Relaxed structures: Im-3m V(110) on P42/nmc ZrO2(100)

6 cells of V(110) on 2 of ZrO2(100), with [1-1-1] along [001]; the film is strained by +0.8% and −1.4% in the plane and +0.4% along its normal. The learned potential PET-MAD placed the film on the substrate, for up to three pairs of terminations. DFT then relaxed up to 6 Å on each side of the interface, with the rest of the substrate held and the rest of the film rigid, and the same atoms of each slab alone.

The interface (O44V36Zr22), relaxed in r2SCAN+rVV10:
102
Lattice="0 5.2012 0 -7.1917 0 0 0 0 44.8" pbc="T T F"
O -5.395 0.977 7.153
O -1.799 0.977 7.153
O -5.395 3.428 7.208
O -1.799 3.428 7.208
Zr -3.596 2.107 7.493
Zr 0 2.107 7.493
Zr -5.393 4.759 8.758
Zr -1.797 4.759 8.758
O -7.19 0.749 9.012
O -3.594 0.749 9.012
O -3.597 3.389 9.045
O -0.001 3.389 9.045
O -5.396 4.185 10.822
O -1.8 4.185 10.822
O -5.393 1.598 10.976
O -1.797 1.598 10.976
Zr -7.189 2.546 10.979
Zr -3.593 2.546 10.979
Zr -5.394 0 12.664
Zr -1.798 0 12.664
O -3.596 1.041 12.664
O 0 1.041 12.664
O -3.596 3.642 12.664
O 0 3.642 12.664
O -5.394 1.559 14.462
O -1.798 1.559 14.462
Zr -3.596 2.601 14.462
Zr 0 2.601 14.462
O -5.394 4.16 14.462
O -1.798 4.16 14.462
Zr -5.394 0 16.26
Zr -1.798 0 16.26
O -3.596 1.041 16.26
O 0 1.041 16.26
O -3.596 3.642 16.26
O 0 3.642 16.26
O -5.394 1.559 18.058
O -1.798 1.559 18.058
Zr -3.596 2.601 18.058
Zr 0 2.601 18.058
O -5.394 4.16 18.058
O -1.798 4.16 18.058
Zr -5.394 0 19.856
Zr -1.798 0 19.856
O -3.596 1.041 19.856
O 0 1.041 19.856
O -3.596 3.642 19.856
O 0 3.642 19.856
O -1.809 1.556 21.595
Zr -3.584 2.577 21.614
O -5.454 4.201 21.642
O -5.385 1.565 21.73
Zr -7.18 2.625 21.661
O -1.741 4.137 21.671
O -3.671 3.759 23.317
O -0.083 1.002 23.4
Zr -5.415 0.01 23.521
O -3.558 1.078 23.489
O -7.064 3.682 23.499
Zr -1.842 5.088 23.479
Zr -0.381 2.393 25.064
Zr -3.64 2.616 25.054
O -5.54 1.789 25.226
O -1.834 4.001 25.349
O -4.759 4.479 25.55
O -2.204 1.337 25.968
V -5.63 0.559 26.954
V -5.604 3.146 26.998
V -3.145 4.87 26.979
V -0.787 4.003 27.279
V -0.825 1.339 27.464
V -3.218 2.17 27.63
V -4.364 4.031 29.197
V -6.717 2.287 29.33
V -6.695 4.846 29.286
V -1.925 0.493 29.389
V -4.4 1.364 29.357
V -1.907 3.15 29.396
V -5.482 0.535 31.361
V -5.516 3.153 31.373
V -0.714 4.012 31.449
V -3.111 4.868 31.445
V -0.684 1.415 31.461
V -3.108 2.271 31.471
V -1.898 0.545 33.505
V -4.295 1.412 33.505
V -6.692 2.279 33.505
V -1.898 3.146 33.505
V -4.295 4.013 33.505
V -6.692 4.88 33.505
V -5.497 0.54 35.645
V -0.702 1.407 35.645
V -3.099 2.273 35.645
V -5.497 3.14 35.645
V -0.702 4.007 35.645
V -3.099 4.874 35.645
V -1.901 0.534 37.622
V -4.298 1.401 37.622
V -6.696 2.268 37.622
V -1.901 3.134 37.622
V -4.298 4.001 37.622
V -6.696 4.868 37.622

The strained slab of Im-3m V(110) alone (V36), relaxed in r2SCAN+rVV10:
36
Lattice="0 5.2012 0 -7.1917 0 0 0 0 24" pbc="T T F"
V -5.551 0.594 6.864
V -0.756 1.461 6.864
V -3.154 2.328 6.864
V -5.551 3.195 6.864
V -0.756 4.062 6.864
V -3.154 4.929 6.864
V -1.955 0.594 8.855
V -4.353 1.461 8.855
V -6.75 2.328 8.855
V -1.955 3.195 8.855
V -4.353 4.061 8.855
V -6.75 4.928 8.855
V -5.551 0.594 10.947
V -0.756 1.461 10.947
V -3.153 2.328 10.947
V -5.551 3.195 10.947
V -0.756 4.062 10.947
V -3.153 4.929 10.947
V -1.956 0.595 13.046
V -4.353 1.462 13.046
V -6.75 2.329 13.046
V -1.956 3.196 13.046
V -4.353 4.063 13.046
V -6.75 4.929 13.046
V -5.555 0.589 15.185
V -0.76 1.456 15.185
V -3.157 2.323 15.185
V -5.555 3.19 15.185
V -0.76 4.057 15.185
V -3.157 4.924 15.185
V -1.959 0.583 17.163
V -4.356 1.45 17.163
V -6.754 2.317 17.163
V -1.959 3.184 17.163
V -4.356 4.051 17.163
V -6.754 4.918 17.163
